Relaxed structures from a DFT study of W on S's site in free-standing monolayer WS2 (2H) under 4% biaxial tension

They can include metastable forms and reference structures, such as a clean host or a free molecule. Learned potentials proposed many of the starting structures, and made any amorphous part.

A slab (S71W37, charge +2), relaxed in r2SCAN+rVV10:
108
Lattice="19.7807 0 0 -9.8903 17.1306 0 0 0 19" pbc="T T F"
S 0.001 1.903 7.902
S 3.348 1.859 7.998
S 6.615 1.902 8.036
S 9.891 1.903 8.042
S 13.168 1.901 8.036
S 16.436 1.86 8
S -1.635 4.823 8
S 1.637 4.824 7.998
S 4.949 4.76 8.029
S 8.247 4.76 8.037
S 11.536 4.76 8.037
S 14.834 4.76 8.029
S -3.304 7.632 8.036
S 3.306 7.632 8.036
S 6.598 7.616 8.037
S 9.891 7.614 8.036
S 13.185 7.616 8.037
S 0.001 7.669 8.031
S -4.944 10.469 8.042
S -1.649 10.482 8.044
S 1.651 10.482 8.044
S 4.946 10.469 8.041
S 8.242 10.465 8.036
S 11.54 10.465 8.037
S -6.581 13.307 8.036
S -3.285 13.316 8.044
S 0.001 13.324 8.047
S 3.287 13.316 8.043
S 6.583 13.307 8.036
S 9.892 13.32 8.029
S -8.179 16.157 8
S -4.896 16.151 8.031
S -1.635 16.174 8.044
S 1.637 16.173 8.044
S 4.898 16.151 8.031
S 8.181 16.158 7.999
W 4.955 2.849 9.543
W 14.828 2.849 9.543
W -1.651 2.858 9.48
W 1.657 2.859 9.475
W -3.295 5.72 9.543
W 3.297 5.72 9.543
W 0.001 5.76 9.529
W -8.231 14.271 9.543
W 8.234 14.271 9.543
W -6.55 17.105 9.529
W 6.552 17.106 9.529
W 9.892 17.125 9.479
W 9.891 0.002 9.57
W 8.249 2.858 9.564
W 11.534 2.858 9.564
W 6.595 5.71 9.557
W 9.891 5.713 9.561
W 13.188 5.71 9.557
W -1.654 8.581 9.564
W 1.656 8.581 9.564
W 4.952 8.568 9.564
W 8.245 8.564 9.561
W 11.538 8.564 9.561
W 14.831 8.568 9.564
W -3.297 11.42 9.57
W 0.001 11.425 9.572
W 3.299 11.42 9.57
W 6.595 11.414 9.564
W 9.891 11.42 9.557
W 13.188 11.414 9.564
W -4.934 14.262 9.564
W -1.643 14.273 9.572
W 1.646 14.273 9.572
W 4.936 14.262 9.564
W -3.279 17.128 9.564
W 3.281 17.128 9.564
S 3.285 1.884 11.043
S 16.497 1.884 11.044
S -1.624 4.758 11.044
S 1.626 4.757 11.043
S -8.23 16.199 11.044
S 8.233 16.199 11.043
W 0.007 1.905 11.092
S 6.596 1.907 11.081
S 9.892 1.909 11.092
S 13.187 1.907 11.081
S 4.942 4.756 11.07
S 8.242 4.763 11.085
S 11.541 4.763 11.085
S 14.84 4.756 11.07
S -3.299 7.613 11.081
S 0.001 7.635 11.078
S 3.302 7.613 11.081
S 6.598 7.61 11.085
S 9.891 7.614 11.087
S 13.185 7.611 11.085
S -4.948 10.466 11.092
S -1.65 10.473 11.095
S 1.652 10.473 11.095
S 4.951 10.466 11.092
S 8.247 10.467 11.085
S 11.535 10.467 11.085
S -6.595 13.321 11.081
S -3.293 13.319 11.096
S 0.001 13.324 11.098
S 3.295 13.319 11.095
S 6.597 13.321 11.081
S 9.891 13.328 11.07
S -4.926 16.168 11.078
S -1.642 16.179 11.095
S 1.644 16.179 11.095
S 4.928 16.168 11.078

A slab (S71W37, charge +2), relaxed in r2SCAN+rVV10:
108
Lattice="19.7807 0 0 -9.8903 17.1306 0 0 0 19" pbc="T T F"
S 3.395 1.872 7.939
S 16.387 1.873 7.941
S -1.671 4.857 7.941
S 1.671 4.858 7.94
S -8.169 16.11 7.94
S 8.167 16.11 7.941
S 6.635 1.902 7.991
S 9.89 1.899 8
S 13.146 1.901 7.991
S 4.978 4.777 7.987
S 8.254 4.762 7.993
S 11.526 4.761 7.993
S 14.803 4.777 7.988
S -3.316 7.649 7.992
S 0 7.647 8.011
S 3.316 7.649 7.992
S 6.603 7.622 7.993
S 9.89 7.613 7.993
S 13.178 7.622 7.993
S -4.942 10.47 8
S -1.648 10.477 8.007
S 1.648 10.477 8.008
S 4.941 10.47 8.001
S 8.238 10.456 7.993
S 11.542 10.456 7.993
S -6.573 13.289 7.991
S -3.289 13.318 8.007
S 0 13.323 8.011
S 3.288 13.318 8.007
S 6.572 13.289 7.991
S 9.89 13.286 7.988
S -4.915 16.161 8.009
S -1.64 16.173 8.007
S 1.64 16.173 8.007
S 4.915 16.161 8.01
S 0 1.903 8.223
W 1.863 2.978 9.441
W 17.919 2.977 9.445
W 9.89 16.886 9.445
W 6.612 0.003 9.529
W 9.89 0 9.532
W 13.168 0.003 9.529
W 4.998 2.861 9.506
W 8.256 2.86 9.524
W 11.524 2.86 9.524
W 14.782 2.861 9.507
W 0 5.737 9.512
W 6.614 5.722 9.516
W 9.89 5.714 9.52
W 13.166 5.722 9.516
W 3.329 5.752 9.507
W 16.451 5.752 9.507
W -1.661 8.579 9.53
W 1.66 8.579 9.53
W 4.957 8.575 9.524
W 8.246 8.563 9.52
W 11.534 8.563 9.52
W 14.824 8.574 9.524
W -3.297 11.42 9.532
W 0 11.423 9.536
W 3.297 11.42 9.533
W 6.591 11.405 9.524
W 9.89 11.396 9.516
W 13.189 11.405 9.524
W 8.221 14.226 9.507
W 11.559 14.226 9.506
W -4.939 14.257 9.529
W -1.646 14.273 9.535
W 1.645 14.273 9.536
W 4.938 14.257 9.529
W -6.569 17.116 9.51
W 6.569 17.116 9.511
W 0.003 1.906 10.725
S 3.345 1.905 11.031
S 16.434 1.905 11.032
S -1.675 4.799 11.033
S 1.674 4.799 11.032
S 4.974 4.775 11.031
S 8.251 4.766 11.046
S 11.529 4.766 11.047
S 14.806 4.775 11.032
S 0 7.626 11.044
S 6.605 7.617 11.047
S 9.89 7.613 11.046
S 13.175 7.617 11.047
S 8.244 10.457 11.047
S 11.536 10.457 11.046
S 9.89 13.29 11.032
S -8.219 16.135 11.032
S 8.219 16.135 11.032
S -4.934 16.171 11.043
S 4.933 16.172 11.044
S 6.618 1.91 11.051
S 9.89 1.906 11.054
S 13.162 1.91 11.051
S -3.316 7.631 11.052
S 3.315 7.631 11.051
S -4.949 10.467 11.054
S -1.651 10.472 11.059
S 1.65 10.472 11.06
S 4.948 10.466 11.055
S -6.588 13.298 11.051
S -3.295 13.32 11.059
S -0.001 13.323 11.061
S 3.294 13.32 11.059
S 6.587 13.298 11.051
S -1.644 16.178 11.059
S 1.643 16.178 11.059

A slab (S71W37, charge +2, net moment 2 μB), relaxed in r2SCAN+rVV10:
108
Lattice="19.7807 0 0 -9.8903 17.1306 0 0 0 19" pbc="T T F"
S 3.41 1.861 7.944
S 16.377 1.862 7.948
S -1.685 4.852 7.94
S 1.684 4.856 7.939
S 6.64 1.894 7.993
S 9.891 1.896 8.004
S 13.143 1.895 7.994
S 4.975 4.774 7.994
S 8.253 4.759 7.994
S 11.527 4.759 7.994
S 14.805 4.773 7.994
S -0.001 7.639 8.013
S 6.602 7.622 7.994
S 9.89 7.614 7.995
S 13.178 7.622 7.994
S -3.314 7.655 7.99
S 3.314 7.655 7.991
S -4.943 10.474 8.002
S -1.648 10.48 8.007
S 1.648 10.48 8.008
S 4.943 10.474 8.003
S 8.239 10.461 7.995
S 11.541 10.461 7.995
S -6.575 13.298 7.997
S -3.289 13.321 8.01
S 0.001 13.324 8.015
S 3.29 13.321 8.011
S 6.575 13.299 7.998
S 9.89 13.297 7.998
S -8.197 16.132 7.976
S 8.194 16.132 7.978
S -4.924 16.161 8.02
S -1.64 16.172 8.01
S 1.642 16.172 8.011
S 4.925 16.162 8.022
S 0.002 1.921 8.278
W 1.887 2.983 9.433
W 17.897 2.983 9.443
W 6.615 0 9.531
W 13.167 0.001 9.533
W 5.004 2.849 9.506
W 8.257 2.858 9.524
W 11.524 2.858 9.524
W 14.778 2.851 9.508
W -0.001 5.721 9.509
W 6.614 5.72 9.514
W 9.89 5.713 9.518
W 13.166 5.72 9.514
W -3.326 5.762 9.505
W 3.323 5.762 9.505
W -1.662 8.582 9.526
W 1.661 8.582 9.526
W 4.956 8.576 9.522
W 8.245 8.565 9.517
W 11.535 8.564 9.517
W 14.824 8.576 9.521
W -3.295 11.422 9.531
W 0 11.423 9.534
W 3.296 11.422 9.532
W 6.591 11.408 9.524
W 9.89 11.401 9.516
W 13.189 11.409 9.523
W 8.222 14.229 9.518
W 11.559 14.229 9.517
W -4.939 14.255 9.532
W -1.646 14.274 9.536
W 1.647 14.274 9.536
W 4.939 14.256 9.534
W 9.89 16.915 9.526
W -6.574 17.119 9.525
W 0 17.127 9.533
W 6.575 17.119 9.528
W 0.007 1.982 10.792
S 3.354 1.904 11.033
S 16.426 1.906 11.039
S -1.683 4.796 11.029
S 1.678 4.793 11.027
S 4.97 4.774 11.024
S 8.25 4.765 11.042
S 11.53 4.765 11.042
S 14.81 4.775 11.025
S -3.314 7.637 11.047
S -0.001 7.62 11.032
S 3.313 7.637 11.047
S 6.604 7.617 11.041
S 9.89 7.614 11.039
S 13.176 7.617 11.04
S -4.948 10.468 11.048
S 4.948 10.467 11.049
S 8.244 10.458 11.042
S 11.536 10.458 11.042
S 9.891 13.29 11.037
S -4.932 16.169 11.045
S 4.932 16.17 11.047
S 6.623 1.906 11.05
S 9.891 1.905 11.051
S 13.158 1.907 11.051
S -1.65 10.472 11.054
S 1.649 10.472 11.054
S -6.585 13.297 11.053
S -3.293 13.318 11.057
S 0 13.322 11.057
S 3.293 13.318 11.058
S 6.585 13.297 11.054
S -8.219 16.124 11.059
S 8.218 16.123 11.061
S -1.643 16.176 11.058
S 1.643 16.176 11.059

A slab (S71W37), relaxed in r2SCAN+rVV10:
108
Lattice="19.7807 0 0 -9.8903 17.1306 0 0 0 19" pbc="T T F"
S 1.683 5.024 7.863
S 8.029 16.015 7.864
S 3.404 1.899 8.016
S 5.01 4.793 8.02
S 6.629 7.621 8.029
S -0.019 7.681 8.037
S 3.325 7.727 7.989
S 8.253 10.433 8.029
S 1.616 10.513 8.031
S 4.925 10.48 8.013
S 6.509 13.241 7.989
S 9.892 13.249 8.019
S 3.242 13.329 8.031
S -8.185 16.087 8.016
S 4.877 16.161 8.037
S 6.612 1.931 8.082
S 9.907 1.908 8.088
S 13.211 1.901 8.086
S 16.539 1.892 8.094
S -1.612 4.716 8.094
S 11.585 4.741 8.089
S 14.886 4.729 8.107
S 8.291 4.752 8.066
S -3.283 7.593 8.085
S 9.933 7.588 8.063
S 13.225 7.581 8.089
S 11.568 10.428 8.066
S -4.941 10.451 8.088
S -1.676 10.492 8.07
S -6.609 13.293 8.082
S -3.328 13.336 8.088
S -0.043 13.348 8.065
S -4.951 16.182 8.083
S -1.675 16.199 8.088
S 1.614 16.19 8.07
S 0.105 1.842 8.33
W 1.886 3.205 9.385
W 9.706 16.749 9.385
W 0.055 5.775 9.54
W 3.357 5.842 9.493
W 1.657 8.618 9.546
W 4.964 8.601 9.539
W 6.571 11.385 9.539
W 4.903 14.241 9.546
W 8.158 14.156 9.493
W 6.565 17.049 9.54
W 6.571 0.022 9.611
W 9.876 0.008 9.607
W 11.565 2.844 9.614
W 14.875 2.814 9.614
W 4.961 2.913 9.575
W 8.262 2.866 9.606
W -3.242 5.695 9.614
W 6.633 5.732 9.562
W 9.926 5.7 9.597
W 13.228 5.686 9.618
W -4.923 8.547 9.613
W 11.565 8.539 9.597
W -1.65 8.589 9.591
W 8.265 8.551 9.563
W -3.311 11.428 9.607
W -0.021 11.444 9.582
W 3.275 11.432 9.552
W 9.891 11.374 9.561
W 13.187 11.396 9.605
W 11.497 14.231 9.575
W -4.976 14.283 9.611
W -1.677 14.291 9.605
W 1.617 14.281 9.582
W -6.583 17.123 9.605
W 3.275 17.119 9.591
W -1.608 2.831 9.665
W 0.706 1.495 10.672
S 1.742 4.91 11.032
S 8.157 16.021 11.032
S 16.552 1.817 11.13
S 3.223 1.945 11.117
S 6.582 1.943 11.118
S 9.901 1.907 11.132
S 13.212 1.877 11.133
S -1.541 4.742 11.13
S 11.569 4.747 11.133
S 14.889 4.727 11.134
S 4.96 4.838 11.062
S 8.261 4.775 11.112
S -3.262 7.604 11.133
S 6.607 7.633 11.077
S 9.905 7.604 11.109
S 13.212 7.593 11.133
S 0.027 7.654 11.081
S 3.324 7.686 11.061
S 8.232 10.447 11.077
S 11.533 10.443 11.112
S -4.943 10.456 11.132
S -1.651 10.487 11.119
S 1.642 10.493 11.087
S 4.933 10.475 11.073
S -6.634 13.312 11.118
S -3.323 13.334 11.13
S -0.021 13.336 11.115
S 3.272 13.317 11.087
S 6.544 13.263 11.061
S 9.829 13.27 11.062
S 4.923 16.135 11.082
S -8.316 16.22 11.117
S -4.964 16.189 11.137
S -1.671 16.195 11.13
S 1.631 16.171 11.119

A slab (S71W37, net moment 2 μB), relaxed in r2SCAN+rVV10:
108
Lattice="19.7807 0 0 -9.8903 17.1306 0 0 0 19" pbc="T T F"
S -0.021 1.891 7.856
S 3.355 1.85 7.883
S 6.607 1.9 7.943
S 13.182 1.903 7.948
S 16.458 1.885 7.909
S -1.656 4.801 7.902
S 1.632 4.833 7.882
S 4.938 4.753 7.937
S 11.533 4.756 7.95
S 14.828 4.76 7.937
S -3.306 7.628 7.935
S 3.301 7.626 7.942
S 13.181 7.613 7.946
S -0.007 7.661 7.924
S -4.946 10.468 7.944
S -1.648 10.483 7.942
S 1.653 10.483 7.945
S 11.536 10.463 7.946
S -6.586 13.308 7.936
S -3.284 13.316 7.942
S 0.007 13.327 7.949
S 6.592 13.32 7.949
S 9.888 13.317 7.938
S -4.906 16.147 7.925
S -8.208 16.15 7.903
S -1.633 16.175 7.946
S 4.934 16.172 7.945
S 8.214 16.166 7.91
S 9.893 1.903 7.953
S 8.238 4.756 7.951
S 6.59 7.61 7.951
S 9.884 7.61 7.951
S 4.947 10.471 7.953
S 8.238 10.465 7.95
S 3.299 13.325 7.952
S 1.651 16.179 7.952
W 1.651 2.856 9.332
W 4.938 2.838 9.446
W -1.65 2.872 9.403
W -3.302 5.72 9.448
W -0.018 5.749 9.427
W 3.279 5.711 9.445
W -8.235 14.265 9.449
W -9.876 17.121 9.403
W -6.568 17.095 9.428
W 9.895 -0.001 9.474
W 13.188 0.001 9.472
W 16.48 -0.001 9.451
W 8.242 2.852 9.473
W 11.54 2.855 9.474
W 14.839 2.856 9.455
W 6.584 5.704 9.468
W 9.885 5.708 9.473
W 13.184 5.71 9.466
W -1.656 8.581 9.458
W 1.647 8.579 9.461
W 4.943 8.565 9.472
W 8.238 8.562 9.473
W 11.535 8.562 9.47
W 14.832 8.567 9.465
W -3.295 11.42 9.467
W 0.002 11.426 9.47
W 3.299 11.424 9.474
W 6.594 11.421 9.475
W 9.889 11.418 9.467
W 13.188 11.415 9.466
W -4.935 14.26 9.459
W -1.642 14.273 9.47
W 1.652 14.277 9.475
W 4.947 14.275 9.473
W 8.245 14.279 9.457
W -3.285 17.121 9.462
S 3.235 1.864 10.929
S 1.584 4.723 10.928
S 6.581 1.897 10.983
S 9.891 1.903 10.997
S 13.199 1.907 10.991
S 16.53 1.907 10.963
S -1.631 4.748 10.953
S 4.92 4.744 10.974
S 8.233 4.755 10.994
S 11.539 4.759 10.993
S 14.841 4.759 10.978
S -3.297 7.614 10.981
S -0.007 7.629 10.971
S 3.285 7.605 10.982
S 6.587 7.606 10.993
S 9.887 7.611 10.995
S 13.186 7.612 10.989
S -4.946 10.467 10.989
S -1.649 10.473 10.99
S 1.649 10.472 10.992
S 4.945 10.468 10.996
S 8.243 10.468 10.994
S 11.537 10.467 10.99
S -6.593 13.322 10.982
S -3.292 13.319 10.99
S 0.003 13.324 10.995
S 3.3 13.326 10.998
S 6.603 13.332 10.992
S 9.893 13.328 10.979
S -8.241 16.198 10.954
S -4.935 16.164 10.972
S -1.644 16.176 10.993
S 1.652 16.18 10.998
S 4.952 16.183 10.988
S 8.268 16.219 10.964
W 0.145 1.985 11.144

A slab (S71W37, charge +1, net moment 1 μB), relaxed in r2SCAN+rVV10:
108
Lattice="19.7807 0 0 -9.8903 17.1306 0 0 0 19" pbc="T T F"
S 3.357 1.864 7.949
S 16.426 1.865 7.948
S -1.644 4.828 7.949
S 1.645 4.828 7.949
S -8.178 16.146 7.949
S 8.181 16.147 7.948
S 0.001 1.903 7.983
S 6.617 1.9 7.987
S 9.891 1.899 7.994
S 13.166 1.9 7.987
S 4.956 4.764 7.981
S 8.248 4.758 7.986
S 11.534 4.758 7.986
S 14.826 4.764 7.98
S -3.304 7.634 7.987
S 0.001 7.648 7.997
S 3.306 7.634 7.987
S 6.597 7.617 7.986
S 9.891 7.613 7.985
S 13.185 7.618 7.986
S -4.941 10.47 7.994
S -1.647 10.477 8
S 1.649 10.477 8
S 4.943 10.47 7.994
S 8.241 10.464 7.986
S 11.542 10.464 7.986
S -6.579 13.306 7.987
S -3.288 13.319 8
S 0.001 13.323 8.004
S 3.29 13.319 8
S 6.581 13.306 7.987
S 9.891 13.312 7.98
S -4.913 16.161 7.997
S -1.64 16.174 8
S 1.642 16.174 8
S 4.916 16.161 7.997
W 1.739 2.906 9.447
W 18.043 2.907 9.449
W 9.892 17.027 9.448
W 6.608 0 9.521
W 9.891 0 9.524
W 13.175 0 9.521
W 4.968 2.854 9.5
W 8.249 2.857 9.515
W 11.533 2.857 9.515
W 14.814 2.854 9.499
W -3.307 5.729 9.499
W 0 5.738 9.499
W 3.308 5.729 9.499
W 6.601 5.714 9.507
W 9.891 5.712 9.51
W 13.181 5.714 9.506
W -1.655 8.576 9.521
W 1.657 8.576 9.521
W 4.952 8.569 9.515
W 8.245 8.564 9.51
W 11.538 8.564 9.51
W 14.831 8.569 9.515
W -3.296 11.42 9.524
W 0.001 11.423 9.527
W 3.298 11.42 9.524
W 6.594 11.413 9.515
W 9.891 11.412 9.506
W 13.189 11.413 9.515
W -8.229 14.256 9.499
W -4.938 14.263 9.521
W -1.645 14.274 9.527
W 1.647 14.274 9.527
W 4.94 14.263 9.521
W 8.231 14.256 9.499
W -6.568 17.115 9.499
W 6.57 17.117 9.499
W 0.003 1.902 10.991
S 3.31 1.9 11.018
S 6.603 1.909 11.038
S 9.891 1.908 11.043
S 13.18 1.909 11.038
S 16.472 1.9 11.018
S -1.651 4.77 11.018
S 1.652 4.77 11.018
S 4.955 4.763 11.023
S 8.245 4.763 11.034
S 11.537 4.763 11.034
S 14.827 4.764 11.023
S -3.305 7.617 11.038
S 0.001 7.625 11.037
S 3.307 7.617 11.038
S 6.6 7.613 11.034
S 9.891 7.613 11.034
S 13.182 7.613 11.034
S -4.948 10.466 11.043
S -1.65 10.471 11.049
S 1.652 10.471 11.049
S 4.95 10.466 11.043
S 8.246 10.464 11.034
S 11.536 10.464 11.034
S -6.593 13.313 11.038
S -3.294 13.32 11.049
S 3.297 13.32 11.049
S 6.596 13.314 11.038
S 9.891 13.313 11.023
S -8.232 16.169 11.018
S -4.933 16.172 11.037
S -1.643 16.179 11.049
S 1.646 16.179 11.049
S 4.936 16.173 11.037
S 8.235 16.17 11.018
S 0.001 13.323 11.052

A slab (S71W37, charge +1, net moment 1 μB), relaxed in r2SCAN+rVV10:
108
Lattice="19.7807 0 0 -9.8903 17.1306 0 0 0 19" pbc="T T F"
S 0.012 1.91 7.866
S 16.427 1.863 7.941
S -1.631 4.828 7.945
S 8.179 16.149 7.941
S -8.173 16.158 7.945
S 3.32 1.889 7.964
S 6.602 1.906 7.997
S 9.887 1.905 8.001
S 13.169 1.905 7.992
S 1.648 4.785 7.964
S 4.951 4.761 7.992
S 8.246 4.761 8
S 11.539 4.761 8
S 14.837 4.758 7.988
S -3.301 7.627 7.996
S 0.008 7.649 7.989
S 3.304 7.618 7.997
S 6.598 7.615 8
S 9.893 7.614 8.002
S 13.187 7.614 8.001
S -4.945 10.468 8.003
S -1.649 10.475 8.001
S 1.649 10.473 8.001
S 4.946 10.464 8.001
S 8.244 10.467 8
S 11.54 10.468 8.001
S -6.583 13.313 7.996
S -3.291 13.319 8.001
S -0.004 13.321 8.001
S 3.283 13.31 7.996
S 6.586 13.306 7.992
S 9.891 13.324 7.988
S 4.89 16.146 7.972
S -4.91 16.167 7.989
S -1.644 16.177 8.001
S 1.63 16.173 7.996
W 19.776 0.003 9.399
W 18.133 2.848 9.399
W 3.326 -0.001 9.489
W 6.603 0.002 9.521
W 9.887 0.001 9.525
W 1.636 2.848 9.47
W 14.835 2.844 9.499
W 4.945 2.858 9.509
W 8.243 2.858 9.524
W 11.535 2.856 9.522
W -3.288 5.713 9.499
W 0.014 5.735 9.489
W 3.3 5.708 9.509
W 6.596 5.711 9.52
W 9.893 5.712 9.524
W 13.192 5.708 9.519
W -4.945 8.566 9.525
W -1.647 8.572 9.52
W 1.656 8.571 9.521
W 4.949 8.564 9.524
W 8.245 8.566 9.524
W 11.54 8.565 9.525
W -6.593 11.419 9.525
W -3.297 11.42 9.527
W 0 11.421 9.526
W 3.296 11.416 9.525
W 6.594 11.416 9.522
W 9.891 11.425 9.519
W -8.235 14.281 9.499
W -4.938 14.272 9.52
W -1.648 14.274 9.526
W 1.642 14.271 9.523
W 4.932 14.261 9.511
W 8.233 14.28 9.499
W 3.278 17.125 9.511
W 6.548 17.104 9.471
S 3.268 1.901 11.018
S 6.588 1.908 11.042
S 9.889 1.906 11.048
S 13.192 1.901 11.034
S 16.527 1.866 10.989
S -1.609 4.73 10.987
S 1.632 4.734 11.018
S 14.851 4.749 11.028
S 4.944 4.757 11.036
S 8.243 4.761 11.047
S 11.544 4.759 11.045
S -3.291 7.605 11.038
S 0.006 7.618 11.034
S 3.298 7.605 11.042
S 6.597 7.612 11.047
S 9.893 7.614 11.049
S 13.189 7.609 11.046
S -4.946 10.468 11.05
S -1.648 10.468 11.049
S 1.65 10.468 11.049
S 4.947 10.466 11.048
S 8.246 10.472 11.045
S 11.537 10.472 11.046
S -6.598 13.332 11.038
S -3.296 13.323 11.049
S -0.001 13.323 11.05
S 3.292 13.318 11.045
S 6.594 13.328 11.034
S 9.89 13.341 11.028
S -8.246 16.227 10.987
S -4.938 16.18 11.034
S -1.647 16.179 11.049
S 1.642 16.177 11.045
S 4.924 16.166 11.021
S 8.231 16.234 10.988
W -0.14 1.821 11.134

A slab (S71W37, charge +1, net moment 1 μB), relaxed in r2SCAN+rVV10:
108
Lattice="19.7807 0 0 -9.8903 17.1306 0 0 0 19" pbc="T T F"
S -0.022 1.89 7.908
S -1.641 4.915 7.892
S -8.102 16.107 7.892
S 16.416 1.874 7.973
S 11.513 4.754 8.043
S 14.807 4.762 8.004
S 9.866 7.599 8.041
S 13.168 7.614 8.016
S -3.308 7.666 7.99
S 0.02 7.666 8.007
S 8.226 10.448 8.042
S -4.937 10.473 8.006
S -1.629 10.496 8.015
S 1.669 10.483 8.043
S 11.53 10.452 8.016
S -6.554 13.287 7.99
S -3.263 13.326 8.015
S 0.026 13.339 8.04
S 9.88 13.297 8.004
S 8.183 16.135 7.973
S -4.889 16.169 8.007
S -1.625 16.189 8.043
S 3.251 1.904 8.054
S 6.574 1.911 8.058
S 9.88 1.91 8.059
S 13.175 1.916 8.051
S 1.626 4.717 8.054
S 4.912 4.739 8.067
S 8.214 4.751 8.061
S 3.294 7.592 8.057
S 6.573 7.593 8.061
S 4.946 10.456 8.059
S 3.314 13.328 8.057
S 6.599 13.307 8.051
S 1.661 16.191 8.057
S 4.936 16.173 8.052
W -1.709 2.977 9.358
W -9.814 17.016 9.359
W 16.489 0.003 9.544
W 14.842 2.874 9.547
W 13.176 5.717 9.543
W -3.308 5.753 9.484
W -0.015 5.751 9.51
W -4.952 8.578 9.529
W -1.648 8.591 9.527
W 11.528 8.559 9.547
W -6.586 11.407 9.528
W -3.287 11.426 9.537
W 9.891 11.407 9.543
W -8.21 14.244 9.485
W -4.922 14.262 9.527
W 8.262 14.272 9.547
W -6.565 17.097 9.51
W 9.899 0.007 9.578
W 13.197 0.013 9.579
W 1.513 2.776 9.582
W 4.903 2.835 9.579
W 8.225 2.852 9.584
W 11.531 2.862 9.577
W 3.259 5.683 9.579
W 6.566 5.694 9.588
W 9.873 5.706 9.573
W 1.651 8.577 9.562
W 4.934 8.551 9.584
W 8.23 8.552 9.573
W 0.013 11.433 9.558
W 3.308 11.423 9.578
W 6.597 11.41 9.577
W -1.631 14.28 9.558
W 1.665 14.284 9.576
W 4.962 14.277 9.579
W -3.285 17.127 9.562
S -1.657 4.797 10.98
S 14.85 4.792 11.045
S -3.3 7.629 11.038
S -6.582 13.312 11.038
S 9.927 13.319 11.045
S -8.212 16.151 10.98
W -0.579 1.569 11.069
S 3.21 1.842 11.075
S 6.567 1.889 11.098
S 9.885 1.908 11.103
S 13.205 1.926 11.09
S 16.587 1.921 11.059
S 1.552 4.713 11.075
S 4.903 4.734 11.108
S 8.226 4.753 11.105
S 11.538 4.77 11.088
S -0.014 7.632 11.057
S 3.272 7.596 11.098
S 6.581 7.601 11.105
S 9.887 7.611 11.089
S 13.187 7.62 11.062
S -4.941 10.471 11.057
S -1.647 10.477 11.065
S 1.65 10.476 11.09
S 4.947 10.461 11.103
S 8.252 10.462 11.088
S 11.545 10.465 11.062
S -3.288 13.32 11.065
S 0.009 13.329 11.088
S 3.311 13.329 11.101
S 6.623 13.327 11.09
S -4.935 16.157 11.057
S -1.641 16.176 11.09
S 1.661 16.188 11.101
S 4.966 16.19 11.09
S 8.31 16.259 11.06

A slab (S71W37, charge +1, net moment 3 μB), relaxed in r2SCAN+rVV10:
108
Lattice="19.7807 0 0 -9.8903 17.1306 0 0 0 19" pbc="T T F"
S -0.007 1.924 7.845
S 3.325 1.888 7.898
S 6.601 1.902 7.929
S 9.883 1.902 7.937
S 13.164 1.902 7.928
S 16.439 1.887 7.896
S -1.651 4.783 7.904
S 1.638 4.78 7.906
S 4.942 4.76 7.931
S 8.237 4.761 7.94
S 11.529 4.761 7.939
S 14.825 4.76 7.93
S -3.305 7.612 7.942
S -0.006 7.622 7.938
S 3.292 7.612 7.943
S 6.587 7.616 7.945
S 9.883 7.617 7.945
S 13.179 7.616 7.944
S -4.952 10.463 7.945
S -1.655 10.463 7.945
S 1.642 10.463 7.945
S 4.938 10.463 7.947
S 8.235 10.471 7.945
S 11.531 10.471 7.944
S -6.593 13.311 7.933
S -3.294 13.31 7.937
S -0.006 13.313 7.941
S 3.281 13.31 7.938
S 6.58 13.312 7.935
S 9.883 13.33 7.929
S -8.174 16.151 7.87
S -4.908 16.159 7.915
S -1.643 16.169 7.934
S 1.629 16.169 7.934
S 4.894 16.158 7.916
S 8.161 16.152 7.872
W 9.885 17.125 9.315
W 1.647 2.838 9.4
W 18.117 2.839 9.396
W 4.947 2.851 9.441
W 14.818 2.851 9.44
W -0.006 5.71 9.443
W 3.288 5.7 9.449
W 16.479 5.7 9.448
W -8.24 14.288 9.435
W 8.227 14.289 9.437
W -6.56 17.123 9.417
W -3.288 17.126 9.449
W 3.273 17.126 9.449
W 6.545 17.124 9.417
W 8.238 2.853 9.457
W 11.528 2.853 9.456
W 6.587 5.708 9.459
W 9.883 5.711 9.462
W 13.179 5.709 9.458
W -1.655 8.56 9.463
W 1.642 8.56 9.464
W 4.937 8.561 9.467
W 8.236 8.568 9.466
W 11.531 8.568 9.465
W 14.83 8.561 9.466
W -3.302 11.414 9.464
W -0.007 11.414 9.465
W 3.288 11.414 9.465
W 6.586 11.42 9.464
W 9.883 11.429 9.46
W 13.181 11.42 9.463
W -4.94 14.268 9.45
W -1.651 14.268 9.459
W 1.638 14.268 9.46
W 4.927 14.268 9.452
W -0.007 17.127 9.458
S 3.268 1.887 10.943
S 16.497 1.888 10.942
S -8.249 16.253 10.916
S 8.237 16.257 10.918
S 6.586 1.899 10.97
S 9.883 1.901 10.978
S 13.18 1.9 10.97
S -1.631 4.71 10.953
S 1.617 4.71 10.954
S 4.934 4.749 10.969
S 14.832 4.749 10.968
S 8.234 4.756 10.979
S 11.532 4.756 10.978
S -3.3 7.597 10.98
S -0.007 7.602 10.977
S 3.286 7.597 10.981
S 6.587 7.61 10.983
S 9.884 7.614 10.984
S 13.18 7.61 10.982
S -4.952 10.466 10.984
S -1.655 10.462 10.985
S 1.641 10.462 10.986
S 4.939 10.466 10.986
S 8.238 10.476 10.983
S 11.53 10.476 10.983
S -6.603 13.337 10.97
S -3.301 13.32 10.98
S -0.007 13.318 10.983
S 3.288 13.32 10.981
S 6.59 13.338 10.972
S 9.884 13.351 10.963
S -4.937 16.175 10.96
S -1.651 16.174 10.977
S 1.637 16.174 10.978
S 4.923 16.175 10.961
W -0.017 1.709 11.155
